Computed properties of Sc2MnIr2Sn (P-3m1)

Sc2MnIr2Sn was built from Sc2Ru3Sn (P-3m1; itself a constructed crystal) by replacing 33.3% of the Ru by Mn in an ordered pattern, then replacing Ru by Ir.

Method
The geometry is from r2SCAN (our DFT code, 500 eV cutoff) under symmetry constraints. Values from the hybrid HSE06 (our DFT code) and PBEsol (our DFT code) follow a separate relaxation.

Computing times, on virtual CPUs of a shared AMD EPYC server
Method | k-points | One run
r2SCAN (our DFT code) | 9×9×7 | 63 s on 1 CPU
r2SCAN (VASP) | 9×9×7 | not given
PBEsol (our DFT code) | 9×9×7 | 48 s on 1 CPU
v2-sregTM (VASP) | 9×9×7 | not given
r2SCAN+rVV10 (our DFT code) | 9×9×7 | 41 s on 1 CPU
HSE06 (our DFT code) | 7×7×6 | 34 s on 8 CPUs
PBEsol+DMFT (w2dynamics) | 12×12×8 | not given
One run is the wall time to compute the 6-atom cell from scratch, at fixed geometry with those k-points, plus any analysis of its bands, orbitals and charges, which differs between methods. DMFT's k-points and times are for primitive cells, which can have fewer atoms, and one run covers its bands and all the iterations of its loop.

r2SCAN tends to overstate a metal's moments. The formation energy's elemental references include antiferromagnetic fcc Mn. HSE06 tends to make a metal's bands too wide and its moments too large, so a GGA is often nearer to measurement. The density of states is a broadened average over interpolated bands, and can be 20% or more from the value at the Fermi level itself. Bulk Sc2MnIr2Sn was computed with parallel spins. At its relaxed geometry under PBEsol, the lower of two antiparallel starts ends about 25 meV per magnetic atom higher, and no other order was tried.

Structure
The crystal is trigonal (P-3m1). Its primitive cell in POSCAR format:
Sc2MnIr2Sn
1.0
4.6128 0 0
-2.3064 3.9948 0
0 0 5.6211
Sc Mn Ir Sn
2 1 2 1
Direct
0.3333 0.6667 0.1886
0.6667 0.3333 0.8114
0 0 0
0.3333 0.6667 0.7044
0.6667 0.3333 0.2956
0 0 0.5

Properties
Property | r2SCAN | HSE06 | PBEsol
Formation energy (eV/atom) | −0.716 | −0.779 | −0.545
Spin moment per atom (μB) | 0.70 | 0.76 | 0.63
Volume per atom (Å³) | 17.26 | 17.30 | 16.69
Bulk modulus (GPa) | n/a | 143 | 138
Density of states at E_F (states/eV per atom) | 0.35 | 0.25 | 0.67
Shear modulus (GPa) | n/a | 57 | 44

It has no band gap in r2SCAN. It has none in HSE06 either. All-electron LDA in the program FLEUR disagrees on the density of states at E_F, giving 0.89 states/eV per atom. Dynamical mean-field theory (PBEsol+DMFT in w2dynamics; U = 6 eV and J = 0.76 eV on Mn d) describes the paramagnet at 600 K. Such results depend on U and J. The paramagnet is a bad metal, in which d electrons of Mn scatter too strongly to form quasiparticles, so it has no mass enhancement. It has unscreened d moments of up to 3.5 μB.

Stability
At 0 K, r2SCAN finds no imaginary vibration at the zone centre.